Relaxed structures: R-3c Ba3W2O9(11-23) on C2/m Lu2Si2O7(010)

1 cell of Ba3W2O9(11-23) on 4 of Lu2Si2O7(010), with [01-1-1] along [101]; the film is strained by +4.8% and −1.8% in the plane and −0.6% along its normal. The learned potential PET-MAD placed the film on the substrate, for up to three pairs of terminations. DFT then relaxed up to 6 Å on each side of the interface, with the rest of the substrate held and the rest of the film rigid, and the same atoms of each slab alone.

The interface (36 Ba, 40 Lu, 248 O, 40 Si and 24 W atoms), relaxed in r2SCAN+rVV10:
388
Lattice="3.2907 6.5516 0 -15.5068 6.5516 0 0 0 57.6" pbc="T T F"
O -3.88 1.763 7.231
O 0.819 1.763 7.231
Lu -5.407 3.27 7.225
Lu -0.708 3.27 7.225
O -6.919 4.79 7.23
O -2.22 4.79 7.23
O -9.989 8.315 7.231
O -5.289 8.315 7.231
Lu -11.515 9.822 7.225
Lu -6.816 9.822 7.225
O -13.027 11.341 7.23
O -8.328 11.341 7.23
Si -3.095 1.431 8.592
Si -7.71 5.116 8.589
Si -3.011 5.116 8.589
Si 1.689 5.116 8.589
O -13.156 6.55 8.614
O -8.457 6.55 8.614
O -3.758 6.55 8.614
O 0.942 6.55 8.614
Si -13.903 7.983 8.592
Si -9.203 7.983 8.592
Si -4.504 7.983 8.592
Si -9.119 11.668 8.589
O -1.822 2.465 8.757
O -8.983 4.083 8.752
O -4.284 4.083 8.752
O 0.416 4.083 8.752
O -12.63 9.016 8.757
O -7.931 9.016 8.757
O -3.231 9.016 8.757
O -10.392 10.635 8.752
O 0.687 1.53 9.958
O -11.494 5.016 9.959
O -6.794 5.016 9.959
O -2.095 5.016 9.959
O -10.121 8.082 9.958
O -5.421 8.082 9.958
O -0.722 8.082 9.958
O -12.902 11.568 9.959
Lu -5.401 3.276 10.439
Lu -0.701 3.276 10.439
Lu -11.509 9.828 10.439
Lu -6.809 9.828 10.439
Lu -10.809 6.551 11.346
Lu -6.11 6.551 11.346
Lu -1.41 6.551 11.346
Lu 3.289 6.551 11.346
O -1.407 1.712 11.764
O -9.401 4.839 11.764
O -4.701 4.839 11.764
O -0.002 4.839 11.764
O -12.215 8.264 11.764
O -7.515 8.264 11.764
O -2.816 8.264 11.764
O -10.809 11.391 11.764
Si -2.326 1.823 13.099
O -7.753 3.276 13.099
O -3.054 3.276 13.099
O 1.645 3.276 13.099
Si -8.481 4.728 13.099
Si -3.782 4.728 13.099
Si 0.917 4.728 13.099
O -11.973 5.811 13.099
O -7.274 5.811 13.099
O -2.574 5.811 13.099
O 2.125 5.811 13.099
O -14.341 7.293 13.099
O -9.642 7.293 13.099
O -4.942 7.293 13.099
O -0.243 7.293 13.099
Si -13.134 8.375 13.099
Si -8.434 8.375 13.099
Si -3.735 8.375 13.099
O -9.162 9.827 13.099
Si -9.89 11.28 13.099
O -1.399 1.722 14.438
O -9.408 4.83 14.438
O -4.709 4.83 14.438
O -0.01 4.83 14.438
O -12.206 8.273 14.438
O -7.507 8.273 14.438
O -2.808 8.273 14.438
O -10.817 11.382 14.438
Lu 0 0 14.782
Lu -10.807 6.552 14.782
Lu -6.108 6.552 14.782
Lu -1.409 6.552 14.782
Lu -5.404 3.276 15.783
Lu -0.704 3.276 15.783
Lu -11.512 9.827 15.783
Lu -6.812 9.827 15.783
O 0.695 1.554 16.127
O -11.502 4.997 16.127
O -6.803 4.997 16.127
O -2.103 4.997 16.127
O -10.113 8.106 16.127
O -5.413 8.106 16.127
O -0.714 8.106 16.127
O -12.911 11.549 16.127
Si -3.078 1.452 17.466
O -1.87 2.535 17.466
O -8.938 4.017 17.466
O -4.238 4.017 17.466
O 0.461 4.017 17.466
Si -7.73 5.099 17.466
Si -3.031 5.099 17.466
Si 1.669 5.099 17.466
O -13.157 6.552 17.466
O -8.458 6.552 17.466
O -3.758 6.552 17.466
O 0.941 6.552 17.466
Si -13.885 8.004 17.466
Si -9.185 8.004 17.466
Si -4.486 8.004 17.466
O -12.677 9.086 17.466
O -7.978 9.086 17.466
O -3.279 9.086 17.466
O -10.346 10.568 17.466
Si -9.139 11.651 17.466
O 0.695 1.554 18.805
O -11.502 4.997 18.805
O -6.803 4.997 18.805
O -2.103 4.997 18.805
O -10.113 8.106 18.805
O -5.413 8.106 18.805
O -0.714 8.106 18.805
O -12.911 11.549 18.805
Lu -5.404 3.276 19.15
Lu -0.704 3.276 19.15
Lu -11.512 9.827 19.15
Lu -6.812 9.827 19.15
Lu 0 0 20.15
Lu -10.807 6.552 20.15
Lu -6.108 6.552 20.15
Lu -1.409 6.552 20.15
O -1.399 1.722 20.495
O -9.408 4.83 20.495
O -4.709 4.83 20.495
O -0.01 4.83 20.495
O -12.206 8.273 20.495
O -7.507 8.273 20.495
O -2.808 8.273 20.495
O -10.817 11.382 20.495
Si -2.326 1.823 21.834
O -7.753 3.276 21.834
O -3.054 3.276 21.834
O 1.645 3.276 21.834
Si -8.481 4.728 21.834
Si -3.782 4.728 21.834
Si 0.917 4.728 21.834
O -11.973 5.811 21.834
O -7.274 5.811 21.834
O -2.574 5.811 21.834
O 2.125 5.811 21.834
O -14.341 7.293 21.834
O -9.642 7.293 21.834
O -4.942 7.293 21.834
O -0.243 7.293 21.834
Si -13.134 8.375 21.834
Si -8.434 8.375 21.834
Si -3.735 8.375 21.834
O -9.162 9.827 21.834
Si -9.89 11.28 21.834
O -1.376 1.702 23.157
O -9.42 4.82 23.173
O -0.002 4.829 23.167
O -4.715 4.872 23.154
O -12.218 8.269 23.175
O -7.502 8.29 23.172
O -2.809 8.272 23.163
O -10.811 11.381 23.178
Lu -1.416 6.538 23.498
Lu -15.484 6.555 23.547
Lu -10.799 6.559 23.526
Lu -6.133 6.563 23.559
Lu -5.352 3.292 24.424
Lu -0.678 3.248 24.483
Lu -11.524 9.817 24.507
Lu -6.858 9.857 24.554
O -2.08 4.959 24.795
O -10.087 8.145 24.8
O -0.694 8.115 24.776
O -6.76 4.96 24.946
O -5.488 8.148 24.933
O -12.912 11.55 24.893
O 0.704 1.461 25.024
O -11.436 5.132 25.041
O -3.745 6.595 25.984
Si -3.116 1.443 26.141
O -1.905 2.52 26.116
O -4.203 4.116 26.15
O 0.383 4.061 26.135
Si -2.963 5.186 26.145
O -8.48 6.463 26.05
O -3.204 9.084 26.067
O -10.315 10.67 26.149
Si 1.61 5.098 26.181
O 0.925 6.561 26.227
Si -9.222 7.889 26.174
Si -4.437 8.04 26.173
O -7.978 8.963 26.207
O -12.645 9.079 26.24
O -8.977 3.97 26.279
Si -7.733 5.045 26.281
Si -13.915 8.033 26.427
Si -9.073 11.73 26.388
O -13.132 6.593 26.61
O -10.186 8.003 27.443
O -0.786 8.18 27.427
O -2.068 5.15 27.479
Lu -5.389 3.343 27.638
O -13.029 11.44 27.567
O 0.709 1.852 27.731
O -6.913 4.851 27.689
O -5.057 8.241 27.672
Lu -11.249 9.757 27.72
O -8.261 11.282 27.738
Lu -0.884 3.341 27.765
Lu -6.834 9.567 27.846
O -7.552 7.548 28.84
O 0.385 4.553 29.115
O -2.405 3.074 29.462
W 2.135 5.067 29.536
Ba -0.884 6.813 29.467
O -11.633 10.939 29.506
O -9.515 9.379 29.617
O -5.13 3.082 29.778
O 1.965 6.787 29.817
Ba -4.967 7.186 29.972
O -6.755 9.6 30.219
Ba -11.855 5.25 30.253
O -3.033 5.495 30.294
W -8.429 8.102 30.283
W -3.64 3.839 30.701
O -9.607 6.821 30.746
O -13.613 7.287 30.848
Ba -0.275 2.617 30.983
Ba -7.392 4.592 31.126
O 1.922 4.295 31.172
Ba -11.54 9.134 31.418
O -7.07 7.309 31.582
O -4.949 4.633 31.858
O -2.898 2.89 32.041
O -4.894 8.796 32.148
O -8.589 9.213 32.067
W -6.651 9.226 32.433
O -10.681 11.493 32.381
W -14.043 6.74 32.517
O -0.308 0.534 32.612
O -9.82 4.452 32.666
O -2.287 6.851 32.938
O -0.54 4.494 32.976
O -12.006 6.777 32.979
O -13.674 8.726 33.089
Ba 2.067 4.896 33.88
Ba -9.139 6.943 33.895
Ba -4.66 2.743 34.012
W -1.425 5.702 34.001
O -11.031 9.076 34.021
O -7.029 4.854 34.056
O -6.899 8.628 34.117
O 0.206 6.898 34.169
O -14.008 6.671 34.541
Ba -4.805 6.684 34.497
Ba -9.013 10.989 34.522
O -2.816 4.672 34.607
W -12.421 8.046 34.556
Ba -0.575 2.269 34.796
O -1.812 6.888 35.644
O -13.399 9.1 35.628
O -0.219 4.883 35.657
O -11.623 6.879 35.672
W -7.483 4.399 35.758
O -9.253 4.816 35.752
O -4.191 9.143 35.751
O -3.096 2.1 36.231
O 1.964 6.427 36.232
W 0.192 6.843 36.223
O -5.477 4.353 36.339
O -7.066 6.359 36.322
O -11.171 10.913 36.312
O -9.392 8.69 36.355
Ba -6.669 9.018 37.35
Ba -2.493 4.653 37.396
O -4.548 6.685 37.369
O -0.433 2.426 37.463
Ba -13.846 6.805 37.452
W -10.369 9.763 37.457
O -8.748 11.059 37.541
O -7.556 4.356 37.827
W -5.931 5.646 37.91
O -0.36 6.434 37.904
Ba -2.449 8.609 37.922
Ba 1.703 4.215 37.98
Ba -9.627 6.393 38.031
O -11.754 8.73 38.003
O -6.904 6.719 39.013
O -9.231 9.053 39.042
O -10.823 11.059 39.029
W -0.988 2.018 39.143
O -2.758 2.435 39.137
O -5.128 4.498 39.056
O 2.304 6.762 39.136
O -12.108 6.27 39.616
O -7.048 10.597 39.617
W -8.82 11.013 39.608
O -0.571 3.978 39.706
O -2.897 6.309 39.739
O -14.489 8.523 39.724
O -4.676 8.532 39.697
Ba -0.174 6.637 40.734
O 1.947 4.304 40.754
Ba -7.351 4.424 40.837
O -9.445 6.596 40.848
W -3.874 7.382 40.842
Ba -11.505 8.823 40.781
O -2.253 8.678 40.926
O -1.061 1.975 41.212
W 0.564 3.265 41.295
O -9.372 10.604 41.289
Ba -11.461 12.779 41.306
Ba -3.132 4.012 41.416
O -5.259 6.349 41.388
Ba -7.309 8.386 41.365
O -0.409 4.338 42.398
O -2.736 6.672 42.427
O -14.14 8.668 42.441
O -4.328 8.678 42.413
O -9.998 4.381 42.521
W -10 6.189 42.528
O -11.77 6.606 42.522
O -3.844 1.665 43.002
O -5.613 3.889 43.001
W -2.325 8.632 42.993
O -7.994 6.142 43.109
O 1.819 6.151 43.081
O -9.583 8.149 43.091
O -11.909 10.48 43.124
O -7.01 8.422 44.121
Ba -0.773 2.013 44.243
O -2.845 4.2 44.191
Ba -4.966 6.424 44.159
Ba -9.193 10.808 44.185
W -12.88 11.546 44.226
O -14.543 6.272 44.374
Ba -8.276 3.802 44.625
O -10.058 6.146 44.601
W -8.404 7.407 44.678
O -2.874 8.204 44.664
O 1.262 3.925 44.761
Ba -0.747 6.011 44.78
Ba -12.038 8.149 44.917
O -5.156 4.174 45.849
O -7.602 6.237 45.828
O 2.139 6.264 45.818
O -9.329 8.489 45.781
O -11.772 10.816 45.807
O -3.351 1.985 45.88
W -3.366 3.808 45.875
O -2.999 5.731 46.438
O -6.981 10.221 46.359
O -1.395 3.76 46.498
O -12.867 5.802 46.537
O -14.677 7.981 46.519
W -11.36 12.703 46.466
O -5.149 8.039 46.784
Ba -2.679 8.403 47.322
Ba 1.337 4.004 47.483
O -0.567 6.157 47.681
O -11.522 8.446 47.687
W -6.225 9.371 47.745
Ba -9.559 6.246 47.786
O -7.846 3.728 47.928
Ba -5.651 5.795 47.914
Ba -1.729 1.518 47.998
O -3.502 3.736 47.956
O -11.956 12.266 48.109
W -1.984 5.07 48.188
O -7.226 7.944 48.395
Ba -9.527 10.588 48.751
O -6.943 10.541 48.987
O -2.979 6.242 49.103
O -1.081 3.91 49.198
W -12.167 8.141 49.334
O -13.83 8.737 49.398
O -11.955 6.386 49.594
O -11.061 9.108 50.326

The slab of C2/m Lu2Si2O7(010) alone (40 Lu, 140 O and 40 Si atoms), relaxed in r2SCAN+rVV10:
220
Lattice="3.2907 6.5516 0 -15.5068 6.5516 0 0 0 33.6" pbc="T T F"
O -3.88 1.763 6.564
O 0.819 1.763 6.564
Lu -5.407 3.27 6.559
Lu -0.708 3.27 6.559
O -6.919 4.79 6.563
O -2.22 4.79 6.563
O -9.989 8.315 6.564
O -5.289 8.315 6.564
Lu -11.515 9.822 6.559
Lu -6.816 9.822 6.559
O -13.027 11.341 6.563
O -8.328 11.341 6.563
Si -3.095 1.431 7.925
Si -7.71 5.116 7.923
Si -3.011 5.116 7.923
Si 1.689 5.116 7.923
O -13.156 6.55 7.948
O -8.457 6.55 7.948
O -3.758 6.55 7.948
O 0.942 6.55 7.948
Si -13.903 7.983 7.925
Si -9.203 7.983 7.925
Si -4.504 7.983 7.925
Si -9.119 11.668 7.923
O -1.822 2.465 8.09
O -8.983 4.083 8.085
O -4.284 4.083 8.085
O 0.416 4.083 8.085
O -12.63 9.016 8.09
O -7.931 9.016 8.09
O -3.231 9.016 8.09
O -10.392 10.635 8.085
O 0.687 1.53 9.292
O -11.494 5.016 9.292
O -6.794 5.016 9.292
O -2.095 5.016 9.292
O -10.121 8.082 9.292
O -5.421 8.082 9.292
O -0.722 8.082 9.292
O -12.902 11.568 9.292
Lu -5.401 3.276 9.773
Lu -0.701 3.276 9.773
Lu -11.509 9.828 9.773
Lu -6.809 9.828 9.773
Lu -10.809 6.551 10.68
Lu -6.11 6.551 10.68
Lu -1.41 6.551 10.68
Lu 3.289 6.551 10.68
O -1.407 1.712 11.097
O -9.401 4.839 11.098
O -4.701 4.839 11.098
O -0.002 4.839 11.098
O -12.215 8.264 11.097
O -7.515 8.264 11.097
O -2.816 8.264 11.097
O -10.809 11.391 11.098
Si -2.326 1.823 12.432
O -7.753 3.276 12.432
O -3.054 3.276 12.432
O 1.645 3.276 12.432
Si -8.481 4.728 12.432
Si -3.782 4.728 12.432
Si 0.917 4.728 12.432
O -11.973 5.811 12.432
O -7.274 5.811 12.432
O -2.574 5.811 12.432
O 2.125 5.811 12.432
O -14.341 7.293 12.432
O -9.642 7.293 12.432
O -4.942 7.293 12.432
O -0.243 7.293 12.432
Si -13.134 8.375 12.432
Si -8.434 8.375 12.432
Si -3.735 8.375 12.432
O -9.162 9.827 12.432
Si -9.89 11.28 12.432
O -1.399 1.722 13.771
O -9.408 4.83 13.771
O -4.709 4.83 13.771
O -0.01 4.83 13.771
O -12.206 8.273 13.771
O -7.507 8.273 13.771
O -2.808 8.273 13.771
O -10.817 11.382 13.771
Lu 0 0 14.116
Lu -10.807 6.552 14.116
Lu -6.108 6.552 14.116
Lu -1.409 6.552 14.116
Lu -5.404 3.276 15.116
Lu -0.704 3.276 15.116
Lu -11.512 9.827 15.116
Lu -6.812 9.827 15.116
O 0.695 1.554 15.461
O -11.502 4.997 15.461
O -6.803 4.997 15.461
O -2.103 4.997 15.461
O -10.113 8.106 15.461
O -5.413 8.106 15.461
O -0.714 8.106 15.461
O -12.911 11.549 15.461
Si -3.078 1.452 16.8
O -1.87 2.535 16.8
O -8.938 4.017 16.8
O -4.238 4.017 16.8
O 0.461 4.017 16.8
Si -7.73 5.099 16.8
Si -3.031 5.099 16.8
Si 1.669 5.099 16.8
O -13.157 6.552 16.8
O -8.458 6.552 16.8
O -3.758 6.552 16.8
O 0.941 6.552 16.8
Si -13.885 8.004 16.8
Si -9.185 8.004 16.8
Si -4.486 8.004 16.8
O -12.677 9.086 16.8
O -7.978 9.086 16.8
O -3.279 9.086 16.8
O -10.346 10.568 16.8
Si -9.139 11.651 16.8
O 0.695 1.554 18.139
O -11.502 4.997 18.139
O -6.803 4.997 18.139
O -2.103 4.997 18.139
O -10.113 8.106 18.139
O -5.413 8.106 18.139
O -0.714 8.106 18.139
O -12.911 11.549 18.139
Lu -5.404 3.276 18.484
Lu -0.704 3.276 18.484
Lu -11.512 9.827 18.484
Lu -6.812 9.827 18.484
Lu 0 0 19.484
Lu -10.807 6.552 19.484
Lu -6.108 6.552 19.484
Lu -1.409 6.552 19.484
O -1.399 1.722 19.828
O -9.408 4.83 19.828
O -4.709 4.83 19.828
O -0.01 4.83 19.828
O -12.206 8.273 19.828
O -7.507 8.273 19.828
O -2.808 8.273 19.828
O -10.817 11.382 19.828
Si -2.326 1.823 21.167
O -7.753 3.276 21.167
O -3.054 3.276 21.167
O 1.645 3.276 21.167
Si -8.481 4.728 21.167
Si -3.782 4.728 21.167
Si 0.917 4.728 21.167
O -11.973 5.811 21.167
O -7.274 5.811 21.167
O -2.574 5.811 21.167
O 2.125 5.811 21.167
O -14.341 7.293 21.167
O -9.642 7.293 21.167
O -4.942 7.293 21.167
O -0.243 7.293 21.167
Si -13.134 8.375 21.167
Si -8.434 8.375 21.167
Si -3.735 8.375 21.167
O -9.162 9.827 21.167
Si -9.89 11.28 21.167
O -1.393 1.711 22.496
O -9.414 4.841 22.496
O -4.715 4.841 22.496
O -0.015 4.841 22.496
O -12.201 8.262 22.496
O -7.501 8.262 22.496
O -2.802 8.262 22.496
O -10.823 11.392 22.496
Lu 0 0 22.881
Lu -10.807 6.551 22.881
Lu -6.108 6.551 22.881
Lu -1.409 6.551 22.881
Lu -5.403 3.276 23.796
Lu -0.704 3.276 23.796
Lu -11.512 9.827 23.796
Lu -6.812 9.827 23.796
O 0.684 1.535 24.262
O -11.491 5.016 24.262
O -6.792 5.016 24.262
O -2.092 5.016 24.262
O -10.123 8.087 24.262
O -5.424 8.087 24.262
O -0.725 8.087 24.262
O -12.9 11.567 24.262
O -1.817 2.467 25.468
O -8.991 4.083 25.468
O -4.291 4.083 25.468
O 0.408 4.083 25.468
O -12.624 9.019 25.468
O -7.925 9.019 25.468
O -3.225 9.019 25.468
O -10.399 10.635 25.468
Si -3.095 1.437 25.623
Si -7.712 5.114 25.623
Si -3.013 5.114 25.623
Si 1.686 5.114 25.623
O -13.157 6.551 25.645
O -8.458 6.551 25.645
O -3.758 6.551 25.645
O 0.941 6.551 25.645
Si -13.902 7.989 25.623
Si -9.203 7.989 25.623
Si -4.503 7.989 25.623
Si -9.121 11.665 25.623
O -3.896 1.779 26.979
O 0.803 1.779 26.979
Lu -5.404 3.275 26.984
Lu -0.704 3.275 26.984
O -6.91 4.772 26.979
O -2.211 4.772 26.979
O -10.005 8.33 26.979
O -5.305 8.33 26.979
Lu -11.512 9.827 26.984
Lu -6.812 9.827 26.984
O -13.019 11.324 26.979
O -8.319 11.324 26.979

The strained slab of R-3c Ba3W2O9(11-23) alone (36 Ba, 108 O and 24 W atoms), relaxed in r2SCAN+rVV10:
168
Lattice="3.2907 6.5516 0 -15.5068 6.5516 0 0 0 35.84" pbc="T T F"
O 1.232 3.991 6.969
O 2.137 6.692 7.742
O -11.499 10.874 7.889
W 2.347 4.931 7.976
O -8.717 9.151 8.083
O -6.844 6.845 8.161
O -2.897 2.533 8.293
Ba -0.301 2.516 8.568
O -2.554 5.106 8.926
W -7.819 8.003 9.104
O -13.378 7.355 9.176
Ba -11.377 5.004 9.283
O -6.301 9.329 9.339
O -5.247 2.744 9.422
Ba -4.169 7.274 9.364
Ba -0.243 6.826 9.53
W -3.58 3.686 9.563
O 1.717 4.589 9.62
O -9.23 6.922 9.637
Ba -11.147 9.06 9.816
Ba -7.153 4.667 9.968
O -4.663 5.017 10.504
O -0.246 0.703 10.749
W -13.969 6.912 10.819
O -6.795 7.332 10.847
O -8.409 9.312 10.798
O -10.64 11.634 10.765
O -2.801 2.84 10.937
O -9.742 4.528 11.408
O -4.651 8.894 11.445
W -6.441 9.258 11.42
O -0.491 4.573 11.499
O -11.951 6.798 11.462
O -2.229 6.819 11.466
O -13.554 8.791 11.478
Ba 2.243 4.909 12.403
Ba -9.063 7.053 12.52
O -11.079 9.138 12.532
Ba -4.84 2.714 12.65
O -6.941 4.856 12.62
W -1.416 5.652 12.606
O 0.237 6.915 12.677
O -14.069 6.781 12.91
Ba -0.629 2.26 13.115
Ba -4.838 6.641 13.134
W -12.44 8.06 13.061
O -6.962 8.863 13.104
Ba -9.027 11.042 13.061
O -2.805 4.635 13.167
O -0.226 4.91 14.19
O -11.63 6.906 14.204
O -1.818 6.916 14.176
O -13.406 9.128 14.161
W -7.49 4.427 14.291
O -9.26 4.844 14.285
O -4.197 9.17 14.284
O -3.103 2.127 14.764
O 1.957 6.454 14.765
W 0.186 6.87 14.756
O -11.177 10.94 14.845
O -5.484 4.38 14.872
O -7.073 6.387 14.854
O -9.399 8.718 14.887
Ba -2.5 4.68 15.929
O -4.555 6.712 15.902
Ba -6.676 9.046 15.882
O -0.44 2.453 15.996
Ba -13.853 6.832 15.985
W -10.376 9.79 15.99
O -8.755 11.087 16.074
O -7.563 4.383 16.36
W -5.937 5.673 16.443
O -0.367 6.462 16.437
Ba 1.696 4.243 16.513
Ba -2.455 8.636 16.454
O -11.761 8.757 16.536
Ba -9.634 6.42 16.564
O -6.911 6.747 17.546
O -5.135 4.525 17.589
O -9.238 9.081 17.575
O -10.83 11.087 17.561
W -0.995 2.046 17.676
O -2.765 2.463 17.67
O 2.298 6.789 17.669
O -12.115 6.298 18.149
O -7.055 10.625 18.15
W -8.826 11.041 18.141
O -0.578 4.006 18.239
O -4.682 8.559 18.229
O -2.904 6.337 18.272
O -14.496 8.551 18.257
O 1.94 4.331 19.287
Ba -0.181 6.665 19.267
Ba -11.512 8.851 19.314
Ba -7.358 4.451 19.37
O -9.451 6.624 19.381
W -3.881 7.41 19.375
O -2.26 8.706 19.459
O -1.068 2.002 19.745
W 0.558 3.292 19.828
Ba -14.758 6.255 19.839
O -9.379 10.632 19.822
Ba -3.139 4.039 19.949
O -5.266 6.376 19.921
Ba -7.315 8.414 19.898
O -0.416 4.366 20.931
O -4.335 8.706 20.946
O -2.743 6.7 20.96
O -14.147 8.696 20.974
O -10.005 4.408 21.054
W -10.007 6.217 21.061
O -11.777 6.633 21.055
O -3.851 1.692 21.535
O -5.62 3.917 21.534
W -2.332 8.66 21.526
O -8.001 6.17 21.642
O 1.813 6.178 21.614
O -9.59 8.177 21.624
O -11.916 10.508 21.657
O -2.852 4.228 22.724
Ba -4.973 6.452 22.692
O -7.017 8.45 22.654
Ba -9.2 10.836 22.718
Ba -0.78 2.041 22.776
W -12.886 11.573 22.759
O -14.55 6.3 22.907
O -10.065 6.173 23.134
Ba -8.283 3.829 23.158
W -8.411 7.435 23.211
O -2.881 8.231 23.197
O 1.255 3.953 23.294
Ba -0.753 6.039 23.313
Ba -12.045 8.176 23.45
O -9.336 8.517 24.313
O -11.779 10.844 24.339
O -3.358 2.013 24.413
W -3.373 3.835 24.408
O -5.163 4.202 24.382
O -7.609 6.264 24.361
O 2.132 6.292 24.351
O -6.988 10.249 24.892
O -1.402 3.788 25.031
O -3.006 5.759 24.971
W -11.367 12.731 24.999
O -12.874 5.83 25.07
O -14.684 8.009 25.052
O -5.156 8.066 25.317
Ba -2.686 8.43 25.854
Ba 1.331 4.032 26.016
O -0.574 6.184 26.214
O -11.529 8.474 26.22
Ba -9.566 6.274 26.318
W -6.231 9.399 26.278
Ba -5.657 5.823 26.447
Ba -1.736 1.546 26.531
O -7.852 3.756 26.461
O -3.508 3.764 26.488
O -11.963 12.293 26.642
W -1.991 5.098 26.721
O -7.233 7.972 26.928
Ba -9.533 10.616 27.284
O -6.95 10.569 27.52
O -2.986 6.27 27.636
O -1.087 3.938 27.731
W -12.173 8.168 27.867
O -13.836 8.764 27.931
O -11.962 6.414 28.127
O -11.068 9.135 28.859
